Relaxed point defects in Y2Si2O7 (P-1)

Each is one defect in a periodic cell, named by the atoms that it adds and removes. Nearby atoms may have rearranged, and its site needn't be the most stable one. Unless it was free, the lattice is the bulk crystal's, which may come from another functional.

Fe in place of one Y atom (FeO56Si16Y15, charge -1, atomic moments summing to 3.9 μB), loosely relaxed in r2SCAN:
88
Lattice="-6.3989 -6.6304 -0.0028 -6.8168 6.6374 0.0143 0.2058 0.9297 -11.9933" pbc="T T T"
O -4.934 1.436 -11.913
O -6.558 5.295 -11.071
O -6.289 -1.254 -11.005
O -8.533 2.875 -10.862
O -8.179 -3.773 -10.798
Y -4.128 -0.371 -10.729
Y -10.796 -0.332 -10.736
Si -7.405 -0.12 -10.593
Si -0.796 -0.142 -10.639
Y -6.201 3.012 -10.63
Fe -6.178 -3.325 -10.498
O -4.155 -2.693 -10.461
O -4.181 4.019 -10.492
O -6.151 -5.712 -9.99
Si -9.826 2.948 -9.892
Si -3.097 2.992 -9.867
O -8.663 -0.701 -9.776
O -2.002 -0.682 -9.715
O -6.544 0.946 -9.723
O -3.879 1.614 -9.476
O -10.426 1.521 -9.407
O -5.873 -3.203 -8.252
O -9.039 -3.1 -8.295
O -11.127 -0.822 -8.272
O -4.526 -0.781 -8.284
O -6.058 3.412 -8.261
O -9.276 3.523 -8.337
Y -12.319 1.251 -7.888
Y -5.726 1.219 -7.684
Y -2.268 -0.858 -7.573
Y -8.898 -0.803 -7.614
Si -5.451 -1.874 -7.468
O -1.383 1.239 -7.54
O -8.01 1.246 -7.434
Si -5.664 4.742 -7.443
Si -9.078 2.398 -7.146
Si -2.422 2.379 -7.124
O -6.691 -0.955 -6.93
O -6.904 5.672 -6.949
O -10.443 1.667 -6.662
O -3.781 1.653 -6.618
O -4.477 -2.294 -6.177
O -4.757 4.303 -6.123
O -8.516 3.304 -5.88
O -8.275 -3.387 -5.837
O -9.229 -0.737 -5.359
O -2.591 -0.67 -5.329
O -6.314 1.928 -5.083
O -6.12 -4.733 -5.021
Si -10.586 -1.461 -4.851
Si -3.96 -1.421 -4.887
Si -7.577 2.837 -4.58
Si -7.355 -3.801 -4.522
O -5.025 -0.284 -4.543
O -11.621 -0.313 -4.448
Y -10.749 1.779 -4.423
Y -4.122 1.759 -4.365
Y -7.31 -0.26 -4.263
Y -0.668 -0.247 -4.21
O -8.507 1.735 -3.793
O -6.966 -2.47 -3.711
O -3.778 -2.549 -3.703
O -1.876 1.744 -3.685
O -3.977 4.018 -3.675
O -7.169 4.154 -3.745
O -9.167 -0.688 -2.511
O -2.402 -0.728 -2.54
O -11.063 1.78 -2.316
O -6.497 -0.017 -2.235
O -4.315 1.542 -2.189
Si -9.893 -2.088 -2.099
Si -3.26 -2.062 -2.138
O -6.734 6.696 -2.048
O -8.787 -3.115 -1.505
O -9.045 3.484 -1.536
Si -5.615 1.041 -1.369
Y -7.067 4.478 -1.393
Y -6.791 -2.098 -1.32
Si -12.124 1.128 -1.293
Y -9.018 1.236 -1.177
Y -2.121 1.246 -1.228
O -4.792 4.61 -1.153
O -4.509 -1.868 -1.145
O -6.707 2.216 -0.98
O -6.399 -4.414 -0.755
O -11.113 0.516 -0.178
O -1.705 -0.629 -0.027
O -8.127 -0.538 -0.038

Fe in place of one Y atom (FeO56Si16Y15, charge +1, atomic moments summing to 3.9 μB), loosely relaxed in r2SCAN:
88
Lattice="-6.3989 -6.6304 -0.0028 -6.8168 6.6374 0.0143 0.2058 0.9297 -11.9933" pbc="T T T"
O -4.913 1.448 -11.951
O -6.327 -1.346 -11.002
O -6.543 5.264 -11.002
O -1.85 2.789 -10.855
O -8.461 2.777 -10.81
Y -10.785 -0.352 -10.741
Y -4.17 -0.324 -10.691
Y -5.959 -3.574 -10.607
Si -7.411 -0.164 -10.595
Si -0.786 -0.175 -10.606
Y -6.145 2.992 -10.593
O -3.961 -2.596 -10.488
O -4.167 4.068 -10.448
O -6.165 -5.757 -9.876
Si -9.743 2.962 -9.857
Si -3.112 2.988 -9.869
O -8.696 -0.674 -9.777
O -2.034 -0.648 -9.717
O -6.507 0.874 -9.734
O -10.578 1.615 -9.456
O -3.978 1.666 -9.474
O -8.965 -3.155 -8.313
O -5.818 -3.221 -8.276
O -4.5 -0.773 -8.341
O -9.299 3.46 -8.286
O -6.072 3.432 -8.215
O -11.081 -0.806 -8.129
Y -12.304 1.188 -7.711
Y -5.713 1.206 -7.713
Y -8.809 -0.914 -7.615
Si -5.403 -1.865 -7.505
Y -2.255 -0.937 -7.545
O -1.36 1.173 -7.505
O -8.088 1.206 -7.363
Si -5.655 4.733 -7.358
Si -2.372 2.343 -7.112
O -6.643 -0.952 -6.968
Si -9.068 2.416 -7.024
O -6.871 5.706 -6.853
O -3.776 1.7 -6.613
O -10.444 1.791 -6.319
O -4.406 -2.238 -6.245
O -8.378 3.458 -5.969
O -4.82 4.238 -6.01
O -8.112 -3.426 -5.879
O -9.152 -0.901 -5.398
O -2.603 -0.633 -5.323
O -5.92 -4.666 -4.942
Si -3.969 -1.41 -4.899
O -6.457 1.889 -4.882
Si -10.545 -1.459 -4.833
O -5.046 -0.268 -4.577
Si -7.717 2.879 -4.573
Si -7.263 -3.789 -4.504
O -11.507 -0.195 -4.543
Fe -10.83 1.679 -4.425
Y -4.175 1.795 -4.38
Y -7.319 -0.256 -4.304
Y -0.665 -0.291 -4.281
O -8.884 1.784 -4.051
O -3.798 -2.542 -3.733
O -6.946 -2.439 -3.701
O -1.807 1.731 -3.734
O -7.282 4.143 -3.683
O -4.045 4.059 -3.608
O -11.076 1.704 -2.639
O -9.179 -0.666 -2.485
O -2.434 -0.74 -2.498
Si -3.312 -2.084 -2.168
O -6.594 0.074 -2.247
O -4.346 1.568 -2.217
O -6.667 6.596 -2.207
Si -9.917 -2.058 -2.057
O -8.82 -3.114 -1.502
Si -12.154 1.104 -1.53
O -9.118 3.433 -1.547
Y -6.828 -2.055 -1.384
Si -5.639 1.075 -1.384
Y -7.118 4.488 -1.363
Y -2.229 1.236 -1.272
O -4.567 -1.892 -1.173
Y -8.935 1.215 -1.14
O -4.784 4.691 -1.056
O -6.417 -4.431 -0.981
O -6.716 2.249 -0.948
O -11.196 0.718 -0.273
O -8.121 -0.574 -0.04
O -1.521 -0.581 -0.045

Fe in place of one Y atom (FeO56Si16Y15, charge +3, atomic moments summing to 2 μB), loosely relaxed in r2SCAN:
88
Lattice="-6.3989 -6.6304 -0.0028 -6.8168 6.6374 0.0143 0.2058 0.9297 -11.9933" pbc="T T T"
O -7.881 0.252 -11.885
O -11.451 1.531 -11.921
O -5.126 1.421 -11.739
O -3.961 0.721 -11.216
O -8.091 -3.582 -10.883
O -8.46 2.803 -10.903
O -6.688 5.287 -10.922
O -5.984 -1.22 -10.819
Y -11 -0.273 -10.7
Y -5.899 -3.702 -10.62
Si -0.924 -0.115 -10.597
O -3.894 -2.583 -10.464
Si -7.24 -0.177 -10.486
Y -6.262 3.116 -10.486
O -4.168 4.099 -10.504
Fe -4.147 -0.815 -10.329
Si -9.068 -2.714 -9.997
Si -9.65 2.924 -9.855
O -2.279 -0.582 -9.786
O -6.308 -5.796 -9.731
O -8.454 -1.119 -9.732
O -6.644 0.985 -9.544
O -10.528 1.626 -9.485
O -4.522 -0.795 -8.499
O -9.084 -3.151 -8.377
O -5.84 -3.224 -8.316
O -9.149 3.47 -8.341
O -11.092 -0.785 -8.221
O -6.035 3.423 -8.205
Si -5.437 -1.874 -7.562
Y -12.413 1.214 -7.593
Y -2.239 -0.934 -7.501
O -1.477 1.185 -7.526
Y -8.913 -0.973 -7.374
Y -5.972 1.265 -7.433
Si -5.624 4.76 -7.394
O -8.187 1.131 -7.32
Si -2.502 2.35 -7.178
Si -9.123 2.399 -7.062
O -6.655 -0.969 -6.988
O -6.885 5.67 -6.889
O -3.891 1.659 -6.72
O -10.535 1.826 -6.576
O -4.346 -2.123 -6.351
O -4.665 4.325 -6.112
O -8.339 -3.35 -5.929
O -8.466 3.351 -5.891
O -2.621 -0.566 -5.343
O -6.142 -4.691 -5.157
O -9.24 -0.713 -5.234
O -6.328 1.933 -5.121
Si -3.956 -1.391 -4.916
Si -10.613 -1.459 -4.768
Si -7.38 -3.772 -4.608
Si -7.568 2.864 -4.562
O -11.653 -0.292 -4.475
O -5.05 -0.293 -4.52
Y -4.109 1.75 -4.366
Y -0.684 -0.263 -4.266
Y -10.758 1.759 -4.34
Y -7.316 -0.248 -4.196
O -3.718 -2.582 -3.81
O -6.986 -2.457 -3.77
O -8.492 1.761 -3.767
O -1.894 1.775 -3.763
O -7.129 4.159 -3.723
O -4.045 4.031 -3.586
O -2.36 -0.765 -2.554
O -9.082 -0.724 -2.439
Si -3.275 -2.078 -2.196
O -10.879 1.605 -2.189
O -6.753 6.775 -2.19
O -6.62 0.113 -2.134
O -4.27 1.448 -2.124
Si -9.912 -2.068 -2.022
O -8.848 -3.143 -1.459
O -9.054 3.501 -1.507
Y -6.826 -2.09 -1.387
O -4.641 -1.854 -1.414
Si -12.167 1.138 -1.369
Y -7.103 4.589 -1.393
Si -5.601 1.08 -1.349
Y -2.096 1.25 -1.347
Y -8.782 1.235 -1.249
O -11.195 -1.855 -1.059
O -6.399 -4.304 -0.941
O -6.597 2.269 -0.841
O -1.424 -0.444 -0.048

Fe in place of one Y atom (FeO56Si16Y15, charge -3, atomic moments summing to 2.1 μB), loosely relaxed in r2SCAN:
88
Lattice="-6.3989 -6.6304 -0.0028 -6.8168 6.6374 0.0143 0.2058 0.9297 -11.9933" pbc="T T T"
O -1.456 0.339 -11.964
O -6.336 -1.333 -11.031
O -6.554 5.295 -11.032
O -8.174 -3.769 -10.756
Y -4.177 -0.288 -10.715
Y -10.839 -0.246 -10.72
O -8.351 2.887 -10.704
Y -5.867 -3.636 -10.633
Si -0.811 -0.168 -10.578
Si -7.395 -0.132 -10.619
Y -6.086 3.004 -10.629
O -3.91 -2.522 -10.476
O -4.125 4.121 -10.474
O -6.199 -5.777 -9.824
O -8.677 -0.576 -9.756
O -6.401 0.874 -9.81
Si -9.673 3.061 -9.82
Si -3.072 3.069 -9.828
O -2.05 -0.673 -9.695
O -10.54 1.712 -9.527
O -3.939 1.724 -9.495
O -5.842 -3.182 -8.293
O -11.183 -0.776 -8.294
O -4.56 -0.759 -8.291
O -6.026 3.429 -8.294
O -9.036 -3.029 -8.24
O -9.277 3.562 -8.219
Y -5.712 1.25 -7.683
O -1.415 1.29 -7.651
Y -9.007 -0.585 -7.576
Y -12.334 1.25 -7.619
Si -5.474 -1.855 -7.463
Y -2.332 -0.744 -7.542
O -7.918 1.353 -7.501
Si -5.675 4.754 -7.455
Si -2.398 2.418 -7.092
Si -9.05 2.405 -7.038
O -6.731 -0.952 -6.935
O -6.947 5.634 -6.949
O -10.303 1.455 -6.761
O -3.75 1.579 -6.709
O -4.503 -2.28 -6.19
O -4.721 4.334 -6.165
O -8.505 3.248 -5.759
O -8.373 -3.539 -5.679
O -6.234 -4.84 -5.544
O -9.152 -0.835 -5.366
O -2.581 -0.738 -5.311
O -6.216 2.011 -5.226
Si -3.967 -1.464 -4.86
Si -10.562 -1.428 -4.863
O -4.983 -0.248 -4.592
O -11.631 -0.332 -4.491
Y -3.991 1.822 -4.478
Si -7.487 2.79 -4.531
Si -7.148 -3.948 -4.414
Y -7.244 -0.306 -4.345
Y -0.613 -0.298 -4.236
Fe -5.003 -4.893 -4.014
O -7.021 -2.437 -3.755
O -4.018 4.036 -3.671
O -7.116 4.116 -3.683
O -3.87 -2.535 -3.642
O -8.182 1.636 -3.635
O -1.842 1.641 -3.644
O -9.034 -0.805 -2.502
O -2.469 -0.774 -2.457
O -10.888 1.519 -2.304
O -4.327 1.579 -2.318
O -6.47 -0.027 -2.218
Si -9.913 -2.114 -2.107
Si -3.331 -2.113 -2.111
O -6.809 6.587 -2.056
O -8.871 -3.18 -1.477
Si -12.212 1.116 -1.471
Y -8.802 1.21 -1.478
O -9.083 3.453 -1.498
Y -6.882 -2.113 -1.423
Si -5.562 1.061 -1.435
Y -7.113 4.497 -1.367
Y -2.188 1.192 -1.314
O -4.571 -1.933 -1.09
O -4.778 4.721 -1.128
O -6.48 -4.373 -0.955
O -6.649 2.224 -0.986
O -8.119 -0.512 -0.051
O -11.626 0.615 -0.015
O -4.959 0.586 -0.01

Fe in place of one Y atom (FeO56Si16Y15, charge -2, atomic moments summing to 3.1 μB), loosely relaxed in r2SCAN:
88
Lattice="-6.3989 -6.6304 -0.0028 -6.8168 6.6374 0.0143 0.2058 0.9297 -11.9933" pbc="T T T"
O -1.395 0.352 -11.986
O -11.431 1.518 -11.966
O -6.342 -1.345 -11.033
O -6.554 5.29 -11.017
O -8.2 -3.785 -10.807
Y -10.836 -0.272 -10.692
Y -4.19 -0.303 -10.703
O -8.384 2.856 -10.732
Y -5.894 -3.635 -10.615
Si -0.809 -0.167 -10.577
Si -7.403 -0.143 -10.625
Y -6.117 2.999 -10.625
O -3.93 -2.55 -10.466
O -4.147 4.1 -10.489
Si -3.09 3.046 -9.863
O -6.218 -5.774 -9.795
O -8.681 -0.599 -9.764
O -6.422 0.866 -9.802
Si -9.689 3.031 -9.819
O -2.062 -0.668 -9.709
O -10.545 1.684 -9.482
O -3.934 1.7 -9.49
O -5.854 -3.195 -8.276
O -9.034 -3.056 -8.283
O -11.178 -0.784 -8.281
O -4.564 -0.767 -8.299
O -6.047 3.427 -8.282
O -9.272 3.54 -8.225
Y -5.745 1.236 -7.691
Y -8.99 -0.645 -7.58
Y -12.335 1.243 -7.618
O -1.421 1.258 -7.582
Si -5.469 -1.861 -7.462
Y -2.328 -0.806 -7.548
O -7.965 1.317 -7.469
Si -5.678 4.749 -7.444
Si -2.445 2.395 -7.134
Si -9.076 2.398 -7.02
O -6.726 -0.963 -6.927
O -6.939 5.644 -6.923
O -10.361 1.514 -6.668
O -3.792 1.593 -6.7
O -4.478 -2.269 -6.197
O -4.722 4.322 -6.158
O -8.495 3.269 -5.77
O -8.408 -3.487 -5.748
O -6.188 -4.743 -5.435
O -9.154 -0.831 -5.361
O -2.579 -0.72 -5.306
O -6.239 1.987 -5.184
Si -3.96 -1.46 -4.857
Si -10.57 -1.422 -4.867
O -4.986 -0.26 -4.57
Si -7.272 -3.875 -4.548
O -11.641 -0.307 -4.535
Y -4.047 1.81 -4.463
Si -7.509 2.803 -4.522
Y -7.255 -0.278 -4.329
Y -0.617 -0.301 -4.254
Fe -11.51 1.805 -4.107
O -6.949 -2.482 -3.792
O -1.784 1.674 -3.683
O -4.022 4.048 -3.671
O -7.122 4.137 -3.691
O -3.848 -2.554 -3.648
O -8.227 1.658 -3.632
O -9.019 -0.793 -2.519
O -2.457 -0.758 -2.476
O -10.915 1.551 -2.277
O -4.311 1.576 -2.3
O -6.47 -0.015 -2.221
Si -9.899 -2.099 -2.111
Si -3.31 -2.102 -2.111
O -6.773 6.62 -2.109
O -8.847 -3.17 -1.505
Y -8.789 1.222 -1.453
O -9.061 3.47 -1.494
Y -6.858 -2.106 -1.415
Si -12.191 1.087 -1.415
Si -5.558 1.063 -1.424
Y -7.09 4.515 -1.363
Y -2.182 1.205 -1.301
O -4.556 -1.921 -1.1
O -4.761 4.739 -1.129
O -6.459 -4.381 -0.975
O -6.644 2.234 -0.988
O -8.11 -0.521 -0.061
O -4.982 0.577 0.006

Fe in place of one Y atom (FeO56Si16Y15, atomic moments summing to 4.8 μB), loosely relaxed in r2SCAN:
88
Lattice="-6.3989 -6.6304 -0.0028 -6.8168 6.6374 0.0143 0.2058 0.9297 -11.9933" pbc="T T T"
O -4.921 1.455 -11.955
O -6.334 -1.337 -11.013
O -6.554 5.279 -11.004
O -8.461 2.788 -10.825
O -1.842 2.802 -10.849
Y -10.819 -0.307 -10.723
Y -4.185 -0.32 -10.697
Y -5.93 -3.614 -10.634
Si -7.418 -0.152 -10.614
Si -0.794 -0.162 -10.591
Y -6.158 3.004 -10.609
O -3.956 -2.581 -10.474
O -4.174 4.076 -10.469
Si -9.728 2.977 -9.854
Si -3.117 3.001 -9.884
O -6.185 -5.766 -9.821
O -8.699 -0.657 -9.783
O -6.505 0.881 -9.75
O -2.049 -0.644 -9.715
O -3.973 1.672 -9.486
O -10.563 1.638 -9.423
O -5.832 -3.207 -8.278
O -8.987 -3.138 -8.318
O -4.521 -0.762 -8.339
O -9.254 3.484 -8.288
O -11.095 -0.795 -8.163
O -6.071 3.445 -8.237
Y -12.291 1.226 -7.657
Y -5.735 1.227 -7.704
Y -8.834 -0.877 -7.615
Si -5.414 -1.859 -7.5
Y -2.266 -0.915 -7.543
O -1.37 1.192 -7.5
O -8.06 1.22 -7.395
Si -5.658 4.746 -7.378
Si -2.398 2.353 -7.124
O -6.656 -0.952 -6.952
Si -9.067 2.41 -7.028
O -6.878 5.704 -6.859
O -3.789 1.674 -6.639
O -10.425 1.77 -6.384
O -4.407 -2.239 -6.25
O -4.797 4.258 -6.048
O -8.195 -3.419 -5.864
O -8.375 3.41 -5.93
O -9.156 -0.875 -5.401
O -2.597 -0.655 -5.317
O -5.991 -4.703 -5.003
O -6.369 1.895 -4.969
Si -3.957 -1.446 -4.887
Si -10.54 -1.466 -4.843
Si -7.644 2.844 -4.557
Si -7.289 -3.807 -4.527
O -5.026 -0.305 -4.537
O -11.508 -0.22 -4.512
Fe -10.837 1.646 -4.371
Y -4.14 1.76 -4.393
Y -0.648 -0.288 -4.287
Y -7.308 -0.247 -4.316
O -8.704 1.743 -3.916
O -3.785 -2.599 -3.733
O -6.951 -2.458 -3.724
O -1.83 1.724 -3.73
O -7.212 4.137 -3.691
O -4.027 4.036 -3.635
O -2.445 -0.757 -2.513
O -9.134 -0.712 -2.513
O -11.007 1.639 -2.469
Si -3.31 -2.105 -2.165
O -6.598 0.084 -2.243
O -4.337 1.559 -2.224
O -6.725 6.651 -2.196
Si -9.915 -2.076 -2.078
O -8.833 -3.131 -1.498
Si -12.17 1.111 -1.467
O -9.091 3.46 -1.513
Y -6.846 -2.066 -1.401
Si -5.631 1.081 -1.392
Y -7.109 4.526 -1.369
Y -8.899 1.228 -1.27
Y -2.195 1.231 -1.304
O -4.576 -1.898 -1.188
O -4.787 4.717 -1.096
O -6.443 -4.389 -0.986
O -6.705 2.263 -0.967
O -8.132 -0.556 -0.056
O -11.432 0.659 -0.092
O -1.535 -0.562 -0.026

Fe in place of one Y atom (FeO56Si16Y15, charge +2, atomic moments summing to 4.8 μB), loosely relaxed in r2SCAN:
88
Lattice="-6.3989 -6.6304 -0.0028 -6.8168 6.6374 0.0143 0.2058 0.9297 -11.9933" pbc="T T T"
O -7.975 0.273 -11.885
O -11.422 1.537 -11.942
O -5.151 1.469 -11.793
O -3.873 0.976 -11.289
O -8.068 -3.585 -10.868
O -6.08 -1.247 -10.903
O -8.415 2.822 -10.906
O -6.622 5.289 -10.912
Y -10.951 -0.258 -10.721
Y -5.867 -3.672 -10.627
Si -0.846 -0.107 -10.571
O -3.877 -2.627 -10.479
Si -7.286 -0.194 -10.516
Y -6.237 3.099 -10.5
O -4.149 4.086 -10.506
Fe -4.123 -0.749 -10.436
Si -9.056 -2.735 -9.986
Si -9.634 2.921 -9.88
O -2.18 -0.557 -9.762
O -6.228 -5.768 -9.731
O -8.497 -1.116 -9.728
O -6.652 0.952 -9.572
O -10.408 1.562 -9.48
O -9.073 -3.137 -8.354
O -4.562 -0.742 -8.403
O -5.814 -3.219 -8.303
O -9.148 3.474 -8.343
O -11.102 -0.81 -8.223
O -6.021 3.387 -8.21
Y -12.405 1.206 -7.603
Si -5.433 -1.866 -7.528
Y -2.277 -0.915 -7.533
Y -5.922 1.202 -7.47
O -1.458 1.197 -7.508
Y -8.933 -0.933 -7.385
Si -5.636 4.733 -7.402
O -8.144 1.139 -7.322
Si -2.489 2.36 -7.163
Si -9.106 2.393 -7.08
O -6.691 -1.006 -6.941
O -6.902 5.645 -6.914
O -3.876 1.67 -6.708
O -10.505 1.773 -6.594
O -4.387 -2.19 -6.286
O -4.689 4.314 -6.102
O -8.346 -3.357 -5.899
O -8.488 3.336 -5.882
O -2.63 -0.588 -5.339
O -9.248 -0.721 -5.24
O -6.144 -4.691 -5.138
O -6.333 1.927 -5.119
Si -3.966 -1.4 -4.901
Si -10.625 -1.457 -4.775
Si -7.386 -3.782 -4.584
Si -7.575 2.855 -4.565
O -11.661 -0.283 -4.492
O -5.053 -0.29 -4.515
Y -10.76 1.779 -4.355
Y -4.11 1.755 -4.38
Y -0.701 -0.261 -4.255
Y -7.324 -0.261 -4.201
O -3.736 -2.571 -3.769
O -8.499 1.755 -3.767
O -6.987 -2.467 -3.748
O -1.902 1.764 -3.746
O -7.146 4.158 -3.727
O -4.055 4.033 -3.593
O -2.39 -0.753 -2.516
O -9.094 -0.729 -2.45
Si -3.294 -2.074 -2.16
O -10.902 1.609 -2.214
O -6.74 6.74 -2.202
O -6.638 0.107 -2.14
O -4.307 1.481 -2.148
Si -9.916 -2.074 -2.031
O -8.859 -3.151 -1.455
O -9.071 3.504 -1.489
Y -6.837 -2.092 -1.358
Si -12.18 1.124 -1.382
Si -5.639 1.11 -1.371
Y -7.114 4.59 -1.373
O -4.646 -1.871 -1.348
Y -2.155 1.221 -1.268
Y -8.811 1.241 -1.242
O -4.797 4.762 -1.064
O -6.423 -4.329 -0.957
O -6.648 2.302 -0.899
O -1.362 -0.448 -0.027
